Relaxed structures: ZrNb3Al2C2

In ZrNb3Al2C2, one C atom in 8 (next to 3 Nb and 3 Zr) was replaced by B, N or P. All runs used one cell of 32 atoms, in which the atoms and the lattice relaxed.

ZrNb3Al2C2 (P3m1), relaxed in r2SCAN:
{"group": "P3m1", "cell": {"a": 3.148, "c": 14.135}, "sites": [["Al", "1a", 0, 0, 0.6612], ["Al", "1b", "1/3", "2/3", 0.1717], ["C", "1c", "2/3", "1/3", 0.4165], ["C", "1c", "2/3", "1/3", 0.9053], ["Nb", "1a", 0, 0, 0.3298], ["Nb", "1b", "1/3", "2/3", 0.504], ["Nb", "1b", "1/3", "2/3", 0.8193], ["Zr", "1a", 0, 0, 0.0014]]}

ZrNb3Al2C2 (P3m1), relaxed in PBEsol:
{"group": "P3m1", "cell": {"a": 3.13, "c": 14.047}, "sites": [["Al", "1a", 0, 0, 0.6611], ["Al", "1b", "1/3", "2/3", 0.1716], ["C", "1c", "2/3", "1/3", 0.4166], ["C", "1c", "2/3", "1/3", 0.9054], ["Nb", "1a", 0, 0, 0.3303], ["Nb", "1b", "1/3", "2/3", 0.5036], ["Nb", "1b", "1/3", "2/3", 0.8195], ["Zr", "1a", 0, 0, 0.001]]}

ZrNb3Al2C2 (P3m1), relaxed in r2SCAN+D3(BJ):
{"group": "P3m1", "cell": {"a": 3.134, "c": 14.068}, "sites": [["Al", "1a", 0, 0, 0.3388], ["Al", "1b", "1/3", "2/3", 0.8285], ["C", "1c", "2/3", "1/3", 0.0947], ["C", "1c", "2/3", "1/3", 0.5834], ["Nb", "1a", 0, 0, 0.6706], ["Nb", "1b", "1/3", "2/3", 0.1811], ["Nb", "1b", "1/3", "2/3", 0.4956], ["Zr", "1a", 0, 0, 0.9982]]}

ZrNb3Al2C2 (P3m1), relaxed in HSE06:
{"group": "P3m1", "cell": {"a": 3.135, "c": 14.073}, "sites": [["Al", "1a", 0, 0, 0.339], ["Al", "1b", "1/3", "2/3", 0.828], ["C", "1c", "2/3", "1/3", 0.0946], ["C", "1c", "2/3", "1/3", 0.5835], ["Nb", "1a", 0, 0, 0.6697], ["Nb", "1b", "1/3", "2/3", 0.1804], ["Nb", "1b", "1/3", "2/3", 0.4966], ["Zr", "1a", 0, 0, 0.9991]]}

B substituting for C (next to 3 Nb and 3 Zr) in ZrNb3Al2C2 (P3m1), 1 in 8, relaxed in r2SCAN:
{"group": "P3m1", "cell": {"a": 6.318, "c": 14.139}, "sites": [["Al", "1b", "1/3", "2/3", 0.1734], ["Al", "1c", "2/3", "1/3", 0.6605], ["Al", "3d", 0.1677, 0.3354, 0.661], ["Al", "3d", 0.3367, 0.1683, 0.1725], ["B", "1a", 0, 0, 0.9039], ["C", "1a", 0, 0, 0.4169], ["C", "3d", 0.0001, 0.5, 0.4168], ["C", "3d", 0.5001, 0.0002, 0.9047], ["Nb", "1b", "1/3", "2/3", 0.5034], ["Nb", "1b", "1/3", "2/3", 0.8197], ["Nb", "1c", "2/3", "1/3", 0.3309], ["Nb", "3d", 0.1665, 0.333, 0.3302], ["Nb", "3d", 0.3331, 0.1666, 0.5042], ["Nb", "3d", 0.3378, 0.1689, 0.8178], ["Zr", "1c", "2/3", "1/3", 0.9997], ["Zr", "3d", 0.1686, 0.3372, 0.0022]]}

B substituting for C (next to 3 Nb and 3 Zr) in ZrNb3Al2C2 (P3m1), 1 in 8, relaxed in PBEsol:
{"group": "P3m1", "cell": {"a": 6.282, "c": 14.051}, "sites": [["Al", "1b", "1/3", "2/3", 0.1733], ["Al", "1c", "2/3", "1/3", 0.6603], ["Al", "3d", 0.1674, 0.3348, 0.661], ["Al", "3d", 0.3358, 0.1679, 0.1723], ["B", "1a", 0, 0, 0.9041], ["C", "1a", 0, 0, 0.4169], ["C", "3d", 0, 0.5, 0.4169], ["C", "3d", 0.5001, 0.0002, 0.9048], ["Nb", "1b", "1/3", "2/3", 0.5029], ["Nb", "1b", "1/3", "2/3", 0.8199], ["Nb", "1c", "2/3", "1/3", 0.3314], ["Nb", "3d", 0.1665, 0.3331, 0.3309], ["Nb", "3d", 0.3331, 0.1666, 0.5036], ["Nb", "3d", 0.3382, 0.1691, 0.8179], ["Zr", "1c", "2/3", "1/3", 0.9995], ["Zr", "3d", 0.1688, 0.3376, 0.0019]]}

B substituting for C (next to 3 Nb and 3 Zr) in ZrNb3Al2C2 (P3m1), 1 in 8, relaxed in r2SCAN+D3(BJ):
{"group": "P3m1", "cell": {"a": 6.289, "c": 14.073}, "sites": [["Al", "1b", "1/3", "2/3", 0.1732], ["Al", "1c", "2/3", "1/3", 0.6605], ["Al", "3d", 0.1677, 0.3354, 0.661], ["Al", "3d", 0.3362, 0.1681, 0.1723], ["B", "1a", 0, 0, 0.904], ["C", "1a", 0, 0, 0.4169], ["C", "3d", 0, 0.5, 0.4169], ["C", "3d", 0.5001, 0.0003, 0.9047], ["Nb", "1b", "1/3", "2/3", 0.5039], ["Nb", "1b", "1/3", "2/3", 0.8194], ["Nb", "1c", "2/3", "1/3", 0.3304], ["Nb", "3d", 0.1665, 0.333, 0.3298], ["Nb", "3d", 0.3331, 0.1666, 0.5046], ["Nb", "3d", 0.3377, 0.1688, 0.8175], ["Zr", "1c", "2/3", "1/3", 0.0002], ["Zr", "3d", 0.1686, 0.3372, 0.0026]]}

B substituting for C (next to 3 Nb and 3 Zr) in ZrNb3Al2C2 (P3m1), 1 in 8, relaxed in HSE06:
{"group": "P3m1", "cell": {"a": 6.295, "c": 14.073}, "sites": [["Al", "1b", "1/3", "2/3", 0.1739], ["Al", "1c", "2/3", "1/3", 0.6602], ["Al", "3d", 0.1675, 0.335, 0.6608], ["Al", "3d", 0.3361, 0.168, 0.173], ["B", "1a", 0, 0, 0.9039], ["C", "1a", 0, 0, 0.4168], ["C", "3d", 0, 0.5, 0.4168], ["C", "3d", 0.5001, 0.0003, 0.9048], ["Nb", "1b", "1/3", "2/3", 0.5028], ["Nb", "1b", "1/3", "2/3", 0.82], ["Nb", "1c", "2/3", "1/3", 0.3313], ["Nb", "3d", 0.1665, 0.3331, 0.3308], ["Nb", "3d", 0.3331, 0.1665, 0.5036], ["Nb", "3d", 0.3381, 0.1691, 0.8181], ["Zr", "1c", "2/3", "1/3", 0.9991], ["Zr", "3d", 0.1686, 0.3372, 0.0016]]}

N substituting for C (next to 3 Nb and 3 Zr) in ZrNb3Al2C2 (P3m1), 1 in 8, relaxed in r2SCAN:
{"group": "P3m1", "cell": {"a": 6.282, "c": 14.126}, "sites": [["Al", "1b", "1/3", "2/3", 0.1703], ["Al", "1c", "2/3", "1/3", 0.6619], ["Al", "3d", 0.1663, 0.3326, 0.6614], ["Al", "3d", 0.3315, 0.1657, 0.1711], ["C", "1a", 0, 0, 0.4163], ["C", "3d", 0.0002, 0.5001, 0.9058], ["C", "3d", 0.5, 0, 0.4163], ["N", "1a", 0, 0, 0.9071], ["Nb", "1b", "1/3", "2/3", 0.5044], ["Nb", "1b", "1/3", "2/3", 0.8192], ["Nb", "1c", "2/3", "1/3", 0.329], ["Nb", "3d", 0.1668, 0.3336, 0.3295], ["Nb", "3d", 0.3335, 0.1667, 0.8196], ["Nb", "3d", 0.3336, 0.1668, 0.5039], ["Zr", "1c", "2/3", "1/3", 0.0024], ["Zr", "3d", 0.1661, 0.3322, 0.001]]}

N substituting for C (next to 3 Nb and 3 Zr) in ZrNb3Al2C2 (P3m1), 1 in 8, relaxed in PBEsol:
{"group": "P3m1", "cell": {"a": 6.248, "c": 14.036}, "sites": [["Al", "1b", "1/3", "2/3", 0.1702], ["Al", "1c", "2/3", "1/3", 0.6618], ["Al", "3d", 0.1664, 0.3327, 0.6612], ["Al", "3d", 0.3319, 0.166, 0.1711], ["C", "1a", 0, 0, 0.4164], ["C", "3d", 0.0002, 0.5001, 0.906], ["C", "3d", 0.5, 0, 0.4164], ["N", "1a", 0, 0, 0.9069], ["Nb", "1b", "1/3", "2/3", 0.5039], ["Nb", "1b", "1/3", "2/3", 0.8195], ["Nb", "1c", "2/3", "1/3", 0.3297], ["Nb", "3d", 0.1668, 0.3336, 0.33], ["Nb", "3d", 0.333, 0.1665, 0.8201], ["Nb", "3d", 0.3336, 0.1668, 0.5034], ["Zr", "1c", "2/3", "1/3", 0.0019], ["Zr", "3d", 0.166, 0.332, 0.0005]]}

N substituting for C (next to 3 Nb and 3 Zr) in ZrNb3Al2C2 (P3m1), 1 in 8, relaxed in r2SCAN+D3(BJ):
{"group": "P3m1", "cell": {"a": 6.253, "c": 14.06}, "sites": [["Al", "1b", "1/3", "2/3", 0.1702], ["Al", "1c", "2/3", "1/3", 0.6619], ["Al", "3d", 0.1663, 0.3326, 0.6614], ["Al", "3d", 0.332, 0.166, 0.171], ["C", "1a", 0, 0, 0.4164], ["C", "3d", 0.0002, 0.5001, 0.9058], ["C", "3d", 0.5, 0, 0.4163], ["N", "1a", 0, 0, 0.9071], ["Nb", "1b", "1/3", "2/3", 0.5048], ["Nb", "1b", "1/3", "2/3", 0.8189], ["Nb", "1c", "2/3", "1/3", 0.3287], ["Nb", "3d", 0.1668, 0.3336, 0.329], ["Nb", "3d", 0.3334, 0.1667, 0.8192], ["Nb", "3d", 0.3335, 0.1668, 0.5043], ["Zr", "1c", "2/3", "1/3", 0.0028], ["Zr", "3d", 0.1661, 0.3322, 0.0015]]}

N substituting for C (next to 3 Nb and 3 Zr) in ZrNb3Al2C2 (P3m1), 1 in 8, relaxed in HSE06:
{"group": "P3m1", "cell": {"a": 6.258, "c": 14.062}, "sites": [["Al", "1b", "1/3", "2/3", 0.1706], ["Al", "1c", "2/3", "1/3", 0.6618], ["Al", "3d", 0.1663, 0.3326, 0.6612], ["Al", "3d", 0.3317, 0.1659, 0.1714], ["C", "1a", 0, 0, 0.4163], ["C", "3d", 0.0002, 0.5001, 0.906], ["C", "3d", 0.5, 0, 0.4163], ["N", "1a", 0, 0, 0.9072], ["Nb", "1b", "1/3", "2/3", 0.5038], ["Nb", "1b", "1/3", "2/3", 0.8197], ["Nb", "1c", "2/3", "1/3", 0.3296], ["Nb", "3d", 0.1668, 0.3336, 0.33], ["Nb", "3d", 0.3334, 0.1667, 0.8201], ["Nb", "3d", 0.3336, 0.1668, 0.5032], ["Zr", "1c", "2/3", "1/3", 0.0018], ["Zr", "3d", 0.1661, 0.3323, 0.0004]]}

P substituting for C (next to 3 Nb and 3 Zr) in ZrNb3Al2C2 (P3m1), 1 in 8, relaxed in r2SCAN:
{"group": "P3m1", "cell": {"a": 6.374, "c": 14.125}, "sites": [["Al", "1b", "1/3", "2/3", 0.1763], ["Al", "1c", "2/3", "1/3", 0.6555], ["Al", "3d", 0.1704, 0.3409, 0.6597], ["Al", "3d", 0.3414, 0.1707, 0.173], ["C", "1a", 0, 0, 0.4163], ["C", "3d", 0.0002, 0.5001, 0.9053], ["C", "3d", 0.5, 0, 0.4164], ["Nb", "1b", "1/3", "2/3", 0.5014], ["Nb", "1b", "1/3", "2/3", 0.8208], ["Nb", "1c", "2/3", "1/3", 0.332], ["Nb", "3d", 0.1663, 0.3325, 0.3306], ["Nb", "3d", 0.3323, 0.1661, 0.5029], ["Nb", "3d", 0.353, 0.1765, 0.8139], ["P", "1a", 0, 0, 0.9046], ["Zr", "1c", "2/3", "1/3", 0.0008], ["Zr", "3d", 0.1744, 0.3488, 0.0078]]}

P substituting for C (next to 3 Nb and 3 Zr) in ZrNb3Al2C2 (P3m1), 1 in 8, relaxed in PBEsol:
{"group": "P3m1", "cell": {"a": 6.337, "c": 14.036}, "sites": [["Al", "1b", "1/3", "2/3", 0.1764], ["Al", "1c", "2/3", "1/3", 0.6553], ["Al", "3d", 0.1696, 0.3393, 0.6597], ["Al", "3d", 0.3398, 0.1699, 0.1729], ["C", "1a", 0, 0, 0.4164], ["C", "3d", 0.0003, 0.5002, 0.9056], ["C", "3d", 0.5, 0, 0.4164], ["Nb", "1b", "1/3", "2/3", 0.5012], ["Nb", "1b", "1/3", "2/3", 0.8208], ["Nb", "1c", "2/3", "1/3", 0.3324], ["Nb", "3d", 0.1663, 0.3326, 0.3312], ["Nb", "3d", 0.3323, 0.1662, 0.5024], ["Nb", "3d", 0.3534, 0.1767, 0.8142], ["P", "1a", 0, 0, 0.9048], ["Zr", "1c", "2/3", "1/3", 0.0005], ["Zr", "3d", 0.1746, 0.3492, 0.0073]]}

P substituting for C (next to 3 Nb and 3 Zr) in ZrNb3Al2C2 (P3m1), 1 in 8, relaxed in r2SCAN+D3(BJ):
{"group": "P3m1", "cell": {"a": 6.343, "c": 14.06}, "sites": [["Al", "1b", "1/3", "2/3", 0.1762], ["Al", "1c", "2/3", "1/3", 0.6556], ["Al", "3d", 0.1704, 0.3407, 0.6597], ["Al", "3d", 0.3414, 0.1707, 0.1728], ["C", "1a", 0, 0, 0.4163], ["C", "3d", 0.0002, 0.5001, 0.9052], ["C", "3d", 0.5, 0, 0.4164], ["Nb", "1b", "1/3", "2/3", 0.5019], ["Nb", "1b", "1/3", "2/3", 0.8204], ["Nb", "1c", "2/3", "1/3", 0.3315], ["Nb", "3d", 0.1663, 0.3325, 0.3301], ["Nb", "3d", 0.3323, 0.1662, 0.5034], ["Nb", "3d", 0.3525, 0.1762, 0.8135], ["P", "1a", 0, 0, 0.9048], ["Zr", "1c", "2/3", "1/3", 0.0011], ["Zr", "3d", 0.1744, 0.3487, 0.0084]]}

P substituting for C (next to 3 Nb and 3 Zr) in ZrNb3Al2C2 (P3m1), 1 in 8, relaxed in HSE06:
{"group": "P3m1", "cell": {"a": 6.35, "c": 14.06}, "sites": [["Al", "1b", "1/3", "2/3", 0.1766], ["Al", "1c", "2/3", "1/3", 0.6552], ["Al", "3d", 0.1699, 0.3399, 0.6596], ["Al", "3d", 0.3401, 0.17, 0.1733], ["C", "1a", 0, 0, 0.4163], ["C", "3d", 0.0002, 0.5001, 0.9056], ["C", "3d", 0.5, 0.0001, 0.4164], ["Nb", "1b", "1/3", "2/3", 0.5008], ["Nb", "1b", "1/3", "2/3", 0.821], ["Nb", "1c", "2/3", "1/3", 0.3324], ["Nb", "3d", 0.1663, 0.3326, 0.3312], ["Nb", "3d", 0.3323, 0.1661, 0.5021], ["Nb", "3d", 0.3535, 0.1767, 0.8145], ["P", "1a", 0, 0, 0.9043], ["Zr", "1c", "2/3", "1/3", 0.0007], ["Zr", "3d", 0.1743, 0.3487, 0.0072]]}
